Crystal record: Sc3RuGa2AlZn2 (Amm2)

Sc3RuGa2AlZn2 was modelled from Sc3RuGa2Al3 (P-62m; itself a constructed crystal) by replacing 66.7% of the Al by Zn in an ordered pattern.

How was it computed?
We optimised the atoms and lattice with plane-wave r2SCAN in our DFT code, keeping the symmetry. We then ran LDA (GPAW) on the result. For comparison we relaxed it with PBEsol (our DFT code) and the machine-learned potential PET-MAD-S 1.6.

Computing times, on virtual CPUs of a shared AMD EPYC server
Method | k-points | One run
r2SCAN (our DFT code) | 6×6×8 | 1.8 min on 1 CPU
PBEsol (our DFT code) | 6×6×8 | 78 s on 1 CPU
LDA (GPAW) | 6×6×8 | not given
PET-MAD-S 1.6 | n/a | under 1 s on 1 CPU
One run is the wall time to compute the 9-atom cell from scratch, at fixed geometry with those k-points, plus any analysis of its bands, orbitals and charges, which differs between methods.

The density of states is a broadened average over interpolated bands, and can be 20% or more from the value at the Fermi level itself.

Where are the atoms?
data_Sc3RuGa2AlZn2
_symmetry_space_group_name_H-M 'Amm2'
_symmetry_Int_Tables_number 38
_cell_length_a 4.204
_cell_length_b 11.339
_cell_length_c 6.569
_cell_angle_alpha 90
_cell_angle_beta 90
_cell_angle_gamma 90
loop_
_atom_site_label
_atom_site_fract_x
_atom_site_fract_y
_atom_site_fract_z
Zn1 0.5 0.3818 0.377
Al1 0.5 0 0.2304
Sc1 0 0.205 0.2054
Sc2 0 0 0.5841
Ga1 0.5 0.3324 0.0012
Ru1 0 0 0.0182

What is known of its stability?
At 0 K, PBEsol finds no imaginary vibration at the zone centre.

What does the calculation predict?
Property | r2SCAN | PBEsol | PET-MAD-S 1.6 | LDA
Formation energy (eV/atom) | −0.563 | −0.515 | −0.591 | n/a
Volume per atom (Å³) | 17.40 | 17.03 | 17.24 | n/a
Bulk modulus (GPa) | 98 | 100 | 84 | n/a
Density of states within 0.4 eV of E_F (states/eV per atom) | 0.70 | 0.75 | n/a | 0.76
Shear modulus (GPa) | 44 | 42 | 47 | n/a
Debye temperature from elasticity (K) | 358 | 348 | 368 | n/a

It has no band gap in r2SCAN.